Relaxed point defects in Cs2Dy2SeS3 (R-3m)

Each is one defect in a periodic cell, named by the atoms that it adds and removes. Nearby atoms may have rearranged, and its site needn't be the most stable one. Unless it was free, the lattice is the bulk crystal's, which may come from another functional.

One S vacancy (Cs16Dy16S23Se8, charge +2), loosely relaxed in r2SCAN+rVV10:
63
Lattice="-8.1775 -4.7213 8.1077 0 9.4425 8.1077 -8.1775 4.7213 -8.1077" pbc="T T T"
S -6.142 3.427 -5.6
S -10.201 3.558 -5.482
S -8.099 7.123 -5.403
Dy -6.128 5.613 -4.248
Dy -10.222 5.906 -4.036
Se -8.116 4.757 -2.486
Cs -12.229 0.024 -0.021
Cs -8.158 -0.009 0.025
Cs -4.102 -0.007 0.027
Cs -0.036 0.016 -0.026
Cs -10.221 3.503 -0.021
Cs -6.132 3.501 0.015
Cs -2.058 3.508 -0.027
Cs -8.164 7.087 0.034
Cs -4.109 7.095 0.036
Cs -6.129 10.613 0.033
Se -4.07 2.371 2.501
S -10.125 5.971 2.512
S -2.145 5.962 2.512
Se -8.179 9.447 2.481
S -10.228 -1.17 2.613
S -6.134 -1.175 2.622
Se -12.333 2.405 2.563
S -8.189 2.365 2.614
S -6.129 5.908 2.595
S -12.268 9.422 2.626
S -4.09 9.44 2.595
S -14.304 5.816 2.707
Dy -12.013 4.866 3.863
Dy -0.247 4.867 3.879
Dy -8.17 -2.357 4.055
Dy -4.096 -2.354 4.059
Dy -10.222 1.182 4.054
Dy -6.131 1.178 4.055
Dy -8.122 4.716 4.072
Dy -4.141 4.716 4.075
Dy -14.312 8.262 4.072
Dy -10.207 8.32 4.088
Dy -6.139 8.269 4.079
Dy -2.064 8.313 4.076
Dy -8.215 11.767 4.087
Dy -4.055 11.765 4.072
S -12.324 0.03 5.491
S -4.081 0.012 5.523
S -6.13 3.548 5.524
S -10.276 3.579 5.492
S -2.004 3.584 5.505
S -8.18 7.087 5.506
S -10.214 10.622 5.532
S -6.136 10.625 5.507
Se -8.188 0.008 5.631
Se -12.263 7.016 5.622
Se -4.091 7.084 5.622
Cs -6.135 -1.176 8.099
Cs -8.154 2.393 8.081
Cs -4.119 2.389 8.082
Cs -10.186 5.923 8.123
Cs -6.132 5.922 8.133
Cs -2.078 5.924 8.134
Se -8.173 4.706 10.609
S -8.195 2.31 13.611
S -10.225 5.899 13.629
S -6.138 5.891 13.63

One Se vacancy (Cs16Dy16S24Se7, charge +2), loosely relaxed in r2SCAN+rVV10:
63
Lattice="-8.1775 -4.7213 8.1077 0 9.4425 8.1077 -8.1775 4.7213 -8.1077" pbc="T T T"
S -10.143 3.588 -5.402
S -6.21 3.589 -5.401
S -8.175 6.988 -5.395
Dy -12.272 2.356 -4.035
Dy -4.081 2.356 -4.036
Dy -8.176 9.45 -4.034
Cs -10.13 3.593 -0.04
Cs -6.221 3.592 -0.042
Cs -8.176 6.98 -0.042
Se -12.18 2.411 2.402
Se -4.172 2.411 2.402
Se -8.177 9.347 2.401
S -10.234 -1.172 2.624
S -6.117 -1.171 2.624
S -8.175 2.356 2.576
S -14.31 5.888 2.625
S -10.223 5.905 2.575
S -6.13 5.905 2.573
S -2.042 5.887 2.624
S -12.252 9.452 2.624
S -4.1 9.452 2.623
Dy -14.112 1.293 3.916
Dy -2.239 1.293 3.915
Dy -8.176 11.581 3.913
Dy -10.179 1.184 4.061
Dy -6.174 1.184 4.061
Dy -8.176 4.722 4.066
Dy -12.242 4.757 4.062
Dy -4.111 4.758 4.062
Dy -10.241 8.227 4.062
Dy -6.112 8.227 4.061
S -12.317 0.041 5.513
S -4.033 0.041 5.513
S -14.297 3.476 5.512
S -10.222 3.54 5.498
S -6.13 3.54 5.499
S -2.056 3.476 5.511
S -8.176 7.085 5.496
S -10.156 10.648 5.51
S -6.196 10.646 5.509
Se -8.177 0.006 5.632
Se -12.26 7.079 5.632
Se -4.094 7.079 5.631
Cs -10.198 -1.165 8.1
Cs -6.154 -1.165 8.1
Cs -12.21 2.392 8.132
Cs -8.176 2.374 8.123
Cs -4.142 2.392 8.132
Cs -14.284 5.915 8.1
Cs -10.21 5.896 8.122
Cs -6.142 5.897 8.123
Cs -2.069 5.913 8.099
Cs -12.262 9.417 8.1
Cs -8.176 9.38 8.132
Cs -4.092 9.418 8.099
Se -8.176 4.723 10.606
Dy -10.212 3.545 12.17
Dy -6.14 3.546 12.17
Dy -8.175 7.074 12.17
S -8.177 2.354 13.637
S -10.227 5.905 13.636
S -6.126 5.905 13.637
Cs -8.177 4.723 16.207

One Se vacancy (Cs16Dy16S24Se7, charge +1, atomic moments summing to 0.4 μB), loosely relaxed in r2SCAN+rVV10:
63
Lattice="-8.1775 -4.7213 8.1077 0 9.4425 8.1077 -8.1775 4.7213 -8.1077" pbc="T T T"
S -10.184 3.565 -5.463
S -6.168 3.566 -5.463
S -8.175 7.039 -5.46
Dy -12.266 2.36 -4.044
Dy -4.086 2.36 -4.045
Dy -8.176 9.447 -4.046
Cs -10.138 3.585 -0.053
Cs -6.214 3.585 -0.052
Cs -8.176 6.994 -0.055
Se -12.253 2.365 2.454
Se -4.1 2.365 2.456
Se -8.176 9.435 2.45
S -10.223 -1.176 2.615
S -6.128 -1.176 2.615
S -8.176 2.353 2.582
S -14.307 5.899 2.613
S -10.222 5.905 2.577
S -6.129 5.905 2.576
S -2.045 5.899 2.613
S -12.26 9.445 2.613
S -4.092 9.445 2.613
Dy -14.249 1.217 4.008
Dy -2.102 1.217 4.008
Dy -8.176 11.737 4.008
Dy -10.204 1.185 4.054
Dy -6.149 1.185 4.055
Dy -12.253 4.735 4.053
Dy -8.176 4.722 4.054
Dy -4.1 4.736 4.054
Dy -10.226 8.248 4.052
Dy -6.126 8.248 4.052
S -12.299 0.022 5.517
S -4.054 0.021 5.517
S -14.303 3.505 5.512
S -10.222 3.541 5.501
S -6.13 3.541 5.502
S -2.049 3.505 5.512
S -8.177 7.084 5.499
S -10.182 10.638 5.513
S -6.17 10.637 5.513
Se -8.177 0.002 5.626
Se -12.26 7.079 5.621
Se -4.093 7.08 5.622
Cs -8.176 -4.72 8.105
Cs -10.212 -1.171 8.103
Cs -6.142 -1.171 8.103
Cs -12.23 2.382 8.12
Cs -8.176 2.369 8.114
Cs -4.122 2.382 8.12
Cs -14.294 5.91 8.103
Cs -10.214 5.898 8.115
Cs -6.138 5.898 8.115
Cs -2.059 5.91 8.103
Cs -12.262 9.427 8.103
Cs -8.176 9.4 8.123
Cs -4.091 9.428 8.104
Se -8.176 4.723 10.593
Dy -10.212 3.547 12.167
Dy -6.14 3.548 12.167
Dy -8.176 7.072 12.169
S -8.176 2.357 13.629
S -10.225 5.903 13.631
S -6.127 5.903 13.631

One Dy vacancy (Cs16Dy15S24Se8, charge -3), relaxed in r2SCAN+rVV10:
63
Lattice="-8.1775 -4.7213 8.1077 0 9.4425 8.1077 -8.1775 4.7213 -8.1077" pbc="T T T"
S -10.213 3.527 -5.503
S -6.132 3.542 -5.536
S -8.145 7.063 -5.539
Dy -6.135 5.903 -4.042
Se -8.151 4.695 -2.484
Cs -10.206 3.594 0.008
Cs -8.178 7.084 -0.004
Cs -6.149 10.569 -0.016
Cs -6.096 3.576 0.096
Cs -2.082 3.576 0.096
Cs -4.089 6.988 0.123
Se -4.09 2.316 2.498
Se -12.266 2.355 2.459
S -6.335 5.99 2.513
S -1.842 5.99 2.513
Se -8.204 9.47 2.477
S -10.222 -1.18 2.57
S -6.142 -1.195 2.603
S -8.21 2.341 2.57
S -14.259 5.923 2.594
S -10.274 5.923 2.593
S -4.089 9.45 2.562
S -12.265 9.451 2.593
Dy -4.089 -2.337 4.037
Dy -12.267 4.722 4.049
Dy -6.102 8.161 4.029
Dy -2.076 8.162 4.031
Dy -10.22 8.261 4.034
Dy -10.221 1.181 4.065
Dy -6.101 1.28 4.07
Dy -2.078 1.28 4.069
Dy -8.108 4.722 4.051
Dy -0.071 4.72 4.051
Dy -8.177 11.803 4.051
Dy -4.089 11.78 4.064
S -12.267 -0.007 5.507
S -4.088 -0.008 5.539
S -14.258 3.52 5.506
S -10.275 3.52 5.505
S -8.21 7.102 5.531
S -10.223 10.621 5.529
S -6.142 10.636 5.495
Se -8.205 -0.027 5.624
S -6.335 3.453 5.585
S -1.844 3.453 5.586
Se -12.266 7.089 5.641
Se -4.09 7.128 5.6
Cs -4.09 2.456 7.975
Cs -6.095 5.865 8.002
Cs -2.081 5.868 8.003
Cs -6.149 -1.128 8.115
Cs -8.178 2.36 8.103
Cs -10.207 5.849 8.091
Cs -12.266 9.442 8.104
Cs -8.127 9.441 8.104
Cs -4.088 9.442 8.105
Cs -0.05 9.443 8.104
Se -8.15 4.749 10.584
Dy -6.134 3.539 12.142
Dy -8.177 7.082 12.158
S -8.144 2.382 13.637
S -10.213 5.916 13.604
S -6.132 5.9 13.637

One Dy vacancy (Cs16Dy15S24Se8, charge -2, atomic moments summing to 0.6 μB), relaxed in r2SCAN+rVV10:
63
Lattice="-8.1775 -4.7213 8.1077 0 9.4425 8.1077 -8.1775 4.7213 -8.1077" pbc="T T T"
S -10.213 3.54 -5.507
S -6.132 3.542 -5.525
S -8.154 7.06 -5.528
Dy -6.129 5.903 -4.043
Se -8.146 4.69 -2.477
Cs -10.212 3.582 0.009
Cs -8.178 7.082 -0.004
Cs -6.143 10.582 -0.018
Cs -6.106 3.573 0.078
Cs -2.072 3.575 0.079
Cs -4.087 7.007 0.095
Se -4.088 2.326 2.521
Se -12.266 2.353 2.466
S -6.309 5.995 2.525
S -1.868 5.992 2.525
Se -8.209 9.474 2.469
S -10.223 -1.18 2.583
S -6.141 -1.179 2.602
S -8.201 2.339 2.581
S -14.268 5.917 2.595
S -10.263 5.916 2.596
S -12.266 9.452 2.59
S -4.089 9.453 2.563
Dy -4.089 -2.341 4.041
Dy -12.266 4.722 4.049
Dy -0.045 4.723 4.047
Dy -6.132 8.201 4.007
Dy -2.045 8.198 4.004
Dy -10.226 8.261 4.035
Dy -10.227 1.182 4.065
Dy -6.132 1.244 4.095
Dy -2.046 1.241 4.092
Dy -8.133 4.72 4.052
Dy -8.177 11.803 4.05
Dy -4.089 11.783 4.059
S -12.267 -0.01 5.51
S -4.089 -0.01 5.537
S -14.27 3.527 5.504
S -10.265 3.527 5.504
S -8.201 7.104 5.52
S -10.223 10.623 5.518
S -6.142 10.622 5.5
Se -8.21 -0.032 5.631
S -1.868 3.448 5.573
S -6.31 3.45 5.574
Se -12.267 7.089 5.633
Se -4.09 7.116 5.577
Cs -4.091 2.436 8.004
Cs -6.105 5.867 8.02
Cs -2.072 5.87 8.021
Cs -6.143 -1.141 8.116
Cs -8.178 2.361 8.104
Cs -10.212 5.862 8.091
Cs -12.266 9.442 8.104
Cs -8.155 9.442 8.105
Cs -4.089 9.442 8.104
Cs -0.023 9.443 8.103
Se -8.145 4.753 10.576
Dy -6.129 3.54 12.142
Dy -8.177 7.082 12.158
S -8.155 2.382 13.627
S -10.214 5.9 13.606
S -6.132 5.901 13.625

One interstitial S atom (Cs16Dy16S25Se8, charge -2), relaxed in r2SCAN+rVV10:
65
Lattice="-8.1775 -4.7213 8.1077 0 9.4425 8.1077 -8.1775 4.7213 -8.1077" pbc="T T T"
Cs -8.179 4.722 -8.102
S -10.217 3.545 -5.513
S -6.138 3.545 -5.515
S -8.177 7.077 -5.514
Dy -8.178 2.382 -4.016
Dy -10.2 5.89 -4.012
Dy -6.154 5.89 -4.014
Se -8.176 4.718 -2.459
Cs -10.532 3.355 -0.117
Cs -5.817 3.353 -0.12
Cs -8.176 7.439 -0.115
Cs -12.253 0.011 0.049
Cs -8.177 0.034 -0.02
Cs -12.242 7.066 -0.013
Cs -4.119 7.063 -0.016
Cs -6.136 10.604 0.048
Cs -4.101 0.01 0.051
Cs -14.293 3.546 0.05
Cs -2.061 3.547 0.051
Cs -10.218 10.605 0.05
S -8.172 4.716 1.059
Se -12.303 2.339 2.55
Se -8.177 9.483 2.548
S -10.215 -1.217 2.595
S -6.139 -1.216 2.596
Se -4.05 2.34 2.551
S -14.34 5.928 2.596
S -2.015 5.928 2.596
S -12.303 9.455 2.593
S -4.051 9.455 2.593
S -8.178 2.02 2.671
S -10.512 6.069 2.67
S -5.841 6.07 2.674
Dy -8.176 4.716 3.6
Dy -8.177 -2.361 4.065
Dy -10.208 1.179 4.089
Dy -6.147 1.179 4.089
Dy -12.263 4.734 4.088
Dy -4.091 4.735 4.089
Dy -14.312 8.266 4.065
Dy -10.232 8.252 4.087
Dy -6.122 8.253 4.089
Dy -2.043 8.265 4.065
S -10.198 3.556 5.447
S -6.158 3.556 5.445
S -8.178 7.054 5.442
S -12.253 -0.013 5.493
S -4.101 -0.013 5.494
S -14.314 3.556 5.496
S -2.042 3.556 5.498
S -10.236 10.617 5.494
S -6.119 10.617 5.494
Se -8.177 -0.062 5.712
Se -12.318 7.111 5.707
Se -4.036 7.111 5.71
Cs -8.179 2.419 8.053
Cs -10.174 5.876 8.054
Cs -6.185 5.877 8.052
Se -8.177 4.723 10.601
Dy -12.255 7.074 12.146
Dy -4.1 7.074 12.148
Dy -8.178 0.011 12.151
S -8.177 2.363 13.641
S -10.22 5.901 13.643
S -6.136 5.901 13.644

One interstitial S atom (Cs16Dy16S25Se8, charge -1, atomic moments summing to 0.6 μB), loosely relaxed in r2SCAN+rVV10:
65
Lattice="-8.1775 -4.7213 8.1077 0 9.4425 8.1077 -8.1775 4.7213 -8.1077" pbc="T T T"
S -10.226 3.532 -5.504
S -6.147 3.537 -5.521
S -8.184 7.063 -5.532
Dy -6.144 5.891 -4.06
Dy -12.277 2.35 -4.032
Dy -8.19 2.377 -4.024
Dy -10.213 5.877 -4.037
Se -8.157 4.741 -2.45
Cs -8.268 7.581 -0.257
Cs -5.863 3.261 -0.182
Cs -12.244 0.032 0.013
Cs -14.265 3.538 0.014
Cs -10.196 3.543 0.047
Cs -2.065 3.533 0.028
Cs -4.18 7.036 -0.045
Cs -6.135 10.629 0.046
S -7.725 5.108 1.353
Se -12.271 2.347 2.502
Se -4.082 2.321 2.523
Se -8.2 9.466 2.532
S -10.225 -1.221 2.591
S -6.142 -1.22 2.605
S -8.199 2.115 2.647
S -14.345 5.92 2.582
S -2.04 5.91 2.579
S -10.479 5.999 2.649
S -12.299 9.448 2.607
S -4.08 9.44 2.59
S -5.837 6.045 2.667
Dy -8.198 4.704 3.861
Dy -6.152 1.147 4.076
Dy -10.221 1.158 4.073
Dy -12.28 4.721 4.075
Dy -4.078 4.694 4.083
Dy -10.257 8.249 4.072
Dy -2.062 8.244 4.054
Dy -6.14 8.275 4.079
S -2.077 3.544 5.449
S -12.267 -0.022 5.481
S -4.081 -0.018 5.527
S -14.324 3.548 5.459
S -10.233 3.528 5.479
S -6.162 3.534 5.465
S -8.19 7.047 5.459
S -10.228 10.63 5.529
S -6.142 10.589 5.474
Se -8.185 -0.056 5.681
Se -12.313 7.094 5.682
Se -4.08 7.082 5.668
Cs -8.205 2.378 8.076
Cs -4.099 2.357 8.106
Cs -10.213 5.858 8.076
Cs -6.184 5.863 8.075
Cs -8.189 9.413 8.109
Cs -4.098 9.414 8.14
Cs -0.004 9.435 8.103
Cs -2.085 5.923 8.157
Se -8.191 4.709 10.601
Dy -8.185 0.01 12.111
Dy -12.261 7.067 12.134
Dy -6.15 3.529 12.171
Dy -8.189 7.064 12.172
S -8.197 2.34 13.629
S -10.238 5.882 13.63
S -6.152 5.884 13.635

One interstitial Se atom (Cs16Dy16S24Se9, charge -2), relaxed in r2SCAN+rVV10:
65
Lattice="-8.1775 -4.7213 8.1077 0 9.4425 8.1077 -8.1775 4.7213 -8.1077" pbc="T T T"
S -10.219 3.543 -5.518
S -6.135 3.542 -5.523
S -8.177 7.08 -5.517
Dy -8.177 2.383 -4.022
Dy -10.201 5.89 -4.018
Dy -6.154 5.887 -4.021
Se -8.177 4.719 -2.488
Cs -10.619 3.309 -0.158
Cs -5.723 3.297 -0.167
Cs -8.179 7.533 -0.154
Cs -0.001 0.001 0
Cs -8.177 0.094 -0.012
Cs -12.206 7.045 -0.007
Cs -4.165 7.034 -0.01
Cs -6.123 10.615 0.05
Cs -12.26 -0.006 0.053
Cs -4.091 -0.011 0.06
Cs -14.313 3.548 0.056
Cs -2.038 3.55 0.058
Cs -10.23 10.617 0.053
Se -8.161 4.706 0.963
Se -8.177 9.482 2.549
S -10.208 -1.209 2.587
S -6.145 -1.208 2.592
Se -12.302 2.342 2.552
Se -4.052 2.342 2.552
S -14.334 5.929 2.591
S -2.023 5.929 2.593
S -12.301 9.45 2.586
S -4.054 9.448 2.588
S -8.179 2.042 2.71
S -10.49 6.056 2.693
S -5.859 6.058 2.704
Dy -8.174 4.715 3.664
Dy -8.179 -2.356 4.065
Dy -10.212 1.177 4.097
Dy -6.144 1.18 4.097
Dy -12.262 4.736 4.091
Dy -4.092 4.734 4.096
Dy -14.309 8.264 4.064
Dy -10.233 8.251 4.089
Dy -6.124 8.251 4.093
Dy -2.046 8.264 4.064
S -12.251 -0.016 5.481
S -4.104 -0.015 5.483
S -14.314 3.559 5.482
S -10.208 3.552 5.467
S -6.15 3.552 5.47
S -2.041 3.559 5.487
S -8.18 7.064 5.462
S -10.24 10.614 5.479
S -6.114 10.613 5.476
Se -8.177 -0.062 5.714
Se -12.319 7.113 5.708
Se -4.034 7.113 5.712
Cs -8.183 2.418 8.06
Cs -10.177 5.879 8.059
Cs -6.186 5.883 8.058
Se -8.177 4.724 10.607
Dy -8.178 0.018 12.142
Dy -12.247 7.072 12.133
Dy -4.106 7.071 12.137
S -8.177 2.363 13.64
S -10.222 5.903 13.642
S -6.135 5.902 13.642

One interstitial Se atom (Cs16Dy16S24Se9, charge -1, atomic moments summing to 0.6 μB), loosely relaxed in r2SCAN+rVV10:
65
Lattice="-8.1775 -4.7213 8.1077 0 9.4425 8.1077 -8.1775 4.7213 -8.1077" pbc="T T T"
S -10.228 3.536 -5.502
S -6.152 3.543 -5.523
S -8.184 7.064 -5.525
Dy -6.141 5.896 -4.055
Dy -12.282 2.35 -4.033
Dy -8.195 2.374 -4.032
Dy -10.212 5.875 -4.03
Se -8.151 4.727 -2.456
Cs -5.722 3.17 -0.26
Cs -8.283 7.666 -0.272
Cs -12.246 0.031 0.015
Cs -14.272 3.541 0.016
Cs -10.26 3.512 0.002
Cs -2.036 3.536 0.044
Cs -4.228 7.002 -0.032
Cs -12.269 7.077 0.005
Cs -6.126 10.641 0.047
Se -7.669 5.049 1.216
Se -4.08 2.323 2.534
Se -12.272 2.354 2.503
Se -8.203 9.466 2.531
S -10.22 -1.218 2.581
S -6.145 -1.218 2.605
S -14.342 5.925 2.577
S -2.045 5.909 2.579
S -12.305 9.449 2.606
S -4.081 9.437 2.581
S -8.205 2.111 2.665
S -10.462 5.999 2.663
S -5.851 6.055 2.72
Dy -8.2 4.704 3.873
Dy -6.156 1.148 4.079
Dy -10.225 1.161 4.076
Dy -12.284 4.724 4.077
Dy -4.075 4.697 4.093
Dy -2.073 8.243 4.057
Dy -10.259 8.256 4.075
Dy -6.145 8.281 4.089
S -2.078 3.546 5.442
S -6.145 10.586 5.448
S -12.26 -0.024 5.465
S -4.085 -0.019 5.527
S -10.233 3.533 5.482
S -6.165 3.532 5.472
S -14.327 3.556 5.46
S -8.198 7.052 5.467
S -10.234 10.631 5.527
Se -8.187 -0.054 5.686
Se -12.313 7.098 5.682
Se -4.082 7.085 5.678
Cs -8.216 2.382 8.077
Cs -10.22 5.857 8.076
Cs -6.193 5.866 8.075
Cs -8.182 9.437 8.111
Cs -0.006 9.439 8.101
Cs -2.099 5.942 8.166
Cs -4.083 9.381 8.162
Se -8.197 4.711 10.612
Dy -8.183 0.017 12.107
Dy -12.255 7.066 12.111
Dy -6.15 3.53 12.174
Dy -8.192 7.072 12.175
S -8.202 2.343 13.631
S -10.246 5.886 13.629
S -6.156 5.887 13.635

One interstitial Cs atom (Cs17Dy16S24Se8, charge +1), relaxed in r2SCAN+rVV10:
65
Lattice="-8.1775 -4.7213 8.1077 0 9.4425 8.1077 -8.1775 4.7213 -8.1077" pbc="T T T"
S -10.244 3.525 -5.453
S -6.104 3.515 -5.43
S -8.186 7.116 -5.42
Dy -12.248 2.367 -4.037
Dy -8.165 2.364 -4.039
Dy -10.211 5.902 -4.038
Dy -6.098 5.915 -3.917
Se -8.171 4.72 -2.451
Cs -8.075 0.016 0.023
Cs -10.195 3.55 0.017
Cs -6.106 3.603 0.041
Cs -8.106 7.066 0.041
Cs -4.081 7.081 0.023
Cs -12.192 7.161 0.023
Cs -4.404 0.092 0.06
Cs -10.299 10.293 0.064
Cs -14.736 0.945 0.476
Se -12.295 2.341 2.444
Se -4.068 2.397 2.512
Se -8.132 9.436 2.512
S -10.161 -1.191 2.636
S -6.128 -1.165 2.63
S -8.163 2.368 2.6
S -10.203 5.904 2.6
S -2.046 5.895 2.595
S -14.287 5.953 2.635
S -12.247 9.434 2.631
S -4.091 9.44 2.595
S -6.096 5.918 2.659
Dy -12.249 -2.36 4.067
Dy -8.148 -2.356 4.07
Dy -10.206 1.182 4.051
Dy -6.123 1.203 4.062
Dy -16.342 4.731 4.069
Dy -12.253 4.728 4.05
Dy -8.158 4.726 4.074
Dy -4.063 4.739 4.1
Dy -14.287 8.279 4.069
Dy -10.193 8.253 4.063
Dy -6.101 8.267 4.1
S -12.228 0.008 5.542
S -4.055 0.037 5.5
S -10.229 3.532 5.491
S -6.113 3.538 5.549
S -2.027 3.527 5.524
S -14.279 3.561 5.541
S -8.164 7.092 5.547
S -10.168 10.626 5.499
S -6.133 10.637 5.522
Se -8.177 0.014 5.631
Se -12.25 7.066 5.63
Se -3.999 7.128 5.704
Cs -1.069 8.818 7.792
Cs -10.166 -1.221 8.128
Cs -5.959 -0.565 8.054
Cs -8.24 2.415 8.101
Cs -10.203 5.817 8.1
Cs -6.117 5.907 8.125
Cs -14.314 5.961 8.125
Cs -11.655 9.276 8.057
Se -8.148 4.735 10.595
Dy -10.221 3.537 12.084
S -8.153 2.332 13.562
S -10.232 5.929 13.564
S -6.098 5.916 13.579

One interstitial Dy atom (Cs16Dy17S24Se8, charge +3), relaxed in r2SCAN+rVV10:
65
Lattice="-8.1775 -4.7213 8.1077 0 9.4425 8.1077 -8.1775 4.7213 -8.1077" pbc="T T T"
Cs -8.178 4.721 -8.061
S -10.154 3.579 -5.371
S -6.2 3.58 -5.372
S -8.176 7.007 -5.37
Dy -8.176 2.354 -3.953
Dy -10.228 5.905 -3.954
Dy -6.127 5.903 -3.954
Se -8.178 4.721 -1.919
Cs -10.802 3.205 -0.264
Cs -5.555 3.205 -0.261
Cs -8.178 7.751 -0.264
Dy -8.178 4.723 1.092
S -8.177 2.537 2.433
S -10.07 5.813 2.431
S -6.285 5.813 2.431
Se -12.351 2.311 2.512
Se -4.003 2.311 2.511
Se -8.177 9.543 2.511
S -10.215 -1.168 2.573
S -6.14 -1.167 2.571
S -14.294 5.901 2.571
S -2.06 5.902 2.57
S -12.258 9.43 2.572
S -4.096 9.431 2.573
Dy -10.272 1.147 4.025
Dy -6.082 1.147 4.024
Dy -12.319 4.695 4.025
Dy -4.034 4.694 4.025
Dy -10.224 8.319 4.024
Dy -6.13 8.321 4.024
Dy -8.176 -2.363 4.058
Dy -2.042 8.262 4.058
Dy -8.178 4.719 4.409
S -12.193 0.012 5.487
S -4.162 0.011 5.486
Se -8.178 0.07 5.543
S -10.261 3.518 5.49
S -6.095 3.519 5.49
S -14.263 3.598 5.485
S -2.091 3.598 5.486
Se -12.205 7.046 5.543
Se -4.152 7.046 5.543
S -8.177 7.124 5.49
S -6.108 10.55 5.487
S -10.248 10.55 5.485
Cs -10.063 -1.191 8.138
Cs -6.292 -1.191 8.137
Cs -12.264 2.362 8.086
Cs -8.176 2.358 8.13
Cs -4.09 2.361 8.085
Cs -10.223 5.902 8.129
Cs -6.13 5.902 8.129
Cs -14.239 6.045 8.139
Cs -2.116 6.045 8.138
Cs -12.354 9.309 8.14
Cs -4 9.309 8.139
Cs -8.178 9.439 8.085
Se -8.177 4.722 10.604
Dy -8.178 0.043 12.121
Dy -12.231 7.061 12.123
Dy -4.125 7.061 12.122
Dy -6.135 3.542 12.166
S -8.177 2.352 13.625
S -10.229 5.905 13.624
S -6.125 5.904 13.625

One interstitial Dy atom (Cs16Dy17S24Se8, charge +2, atomic moments summing to 0.5 μB), loosely relaxed in r2SCAN+rVV10:
65
Lattice="-8.1775 -4.7213 8.1077 0 9.4425 8.1077 -8.1775 4.7213 -8.1077" pbc="T T T"
Cs -8.177 4.733 -8.06
S -10.16 3.576 -5.392
S -6.194 3.576 -5.394
S -8.177 7.031 -5.409
Dy -8.177 2.369 -3.951
Dy -10.209 5.907 -3.956
Dy -6.146 5.906 -3.957
Se -8.176 4.771 -2.048
Cs -10.707 3.222 -0.256
Cs -5.648 3.224 -0.254
Cs -8.178 7.682 -0.257
Cs -8.179 0.066 -0.001
Cs -12.241 7.054 -0.017
Cs -4.111 7.058 -0.017
Dy -8.179 4.642 1.098
Se -12.339 2.315 2.509
Se -4.014 2.314 2.51
S -8.178 2.503 2.528
S -10.089 5.794 2.46
S -6.267 5.796 2.456
Se -8.177 9.539 2.503
S -10.217 -1.168 2.578
S -6.137 -1.167 2.577
S -14.297 5.909 2.574
S -2.057 5.908 2.573
S -12.261 9.43 2.567
S -4.093 9.432 2.568
Dy -10.269 1.157 4.04
Dy -6.086 1.157 4.04
Dy -12.296 4.697 4.015
Dy -4.058 4.697 4.014
Dy -10.223 8.304 4.011
Dy -6.132 8.305 4.011
Dy -8.177 -2.361 4.058
Dy -2.041 8.26 4.054
Dy -8.177 4.735 4.403
S -12.206 0.004 5.492
S -4.149 0.004 5.49
S -10.264 3.517 5.518
S -6.09 3.518 5.518
S -14.263 3.6 5.483
S -2.093 3.601 5.482
Se -12.21 7.053 5.548
S -8.177 7.14 5.507
Se -4.146 7.053 5.547
S -10.247 10.547 5.475
S -6.109 10.547 5.476
Se -8.178 0.051 5.56
Cs -10.1 -1.181 8.134
Cs -6.254 -1.181 8.134
Cs -8.176 2.35 8.129
Cs -10.221 5.908 8.129
Cs -6.133 5.907 8.128
Cs -14.245 6.031 8.127
Cs -2.109 6.031 8.127
Cs -12.342 9.333 8.136
Cs -4.012 9.333 8.136
Se -8.177 4.724 10.599
Dy -8.177 0.036 12.119
Dy -12.237 7.066 12.126
Dy -4.119 7.065 12.125
Dy -6.136 3.539 12.162
S -8.177 2.357 13.626
S -10.228 5.902 13.622
S -6.127 5.902 13.623

S in place of one Cs atom (Cs15Dy16S25Se8, charge +1), relaxed in r2SCAN+rVV10:
64
Lattice="-8.1775 -4.7213 8.1077 0 9.4425 8.1077 -8.1775 4.7213 -8.1077" pbc="T T T"
S -10.178 3.569 -5.452
S -8.189 7.022 -5.453
S -6.192 3.571 -5.449
Dy -12.092 2.437 -4.102
Dy -8.162 9.24 -4.107
Dy -8.145 2.362 -3.986
Dy -4.171 2.408 -4.042
Dy -10.228 5.895 -3.97
Dy -6.122 5.865 -3.985
Se -8.182 4.719 -2.405
Cs -12.394 0 0.043
Cs -8.143 -0.002 0.031
Cs -3.901 0.022 0.01
Cs -14.412 3.398 0.037
Cs -1.978 3.372 0.009
Cs -12.243 7.063 -0.005
Cs -4.079 7.056 0.03
Cs -6.207 10.743 0.041
Cs -10.155 10.765 0.042
Cs -10.222 3.506 0.06
Cs -6.11 3.524 0.057
Cs -8.154 7.095 0.059
S -10.313 -1.121 2.544
Se -12.297 2.367 2.52
Se -8.196 9.46 2.52
S -8.17 2.343 2.642
Se -4.078 2.354 2.551
S -14.349 5.861 2.592
S -10.23 5.901 2.627
S -6.112 5.9 2.637
S -12.247 9.484 2.587
S -4.192 9.488 2.553
S -6.117 -1.261 2.704
S -1.97 5.928 2.714
Dy -8.364 -2.289 3.933
Dy -2.201 8.389 3.939
Dy -10.243 1.206 4.08
Dy -6.141 1.162 4.095
Dy -12.258 4.712 4.079
Dy -8.166 4.716 4.072
Dy -4.083 4.731 4.097
Dy -10.207 8.252 4.078
Dy -6.172 8.258 4.084
S -10.235 3.547 5.527
S -6.123 3.527 5.545
S -8.197 7.083 5.534
S -12.258 0.01 5.563
Se -8.207 -0.033 5.623
S -4.103 -0.049 5.568
S -14.322 3.572 5.552
S -2.012 3.569 5.564
Se -12.342 7.123 5.581
Se -4.075 7.116 5.627
S -10.252 10.606 5.552
S -6.137 10.604 5.562
S -15.58 9.047 6.785
Cs -8.212 2.328 8.093
Cs -10.285 5.931 8.064
Cs -6.126 5.94 8.092
Se -8.202 4.73 10.543
Dy -6.053 3.496 11.942
S -10.282 5.94 13.517
S -8.197 2.794 13.72
S -6.454 5.74 13.663
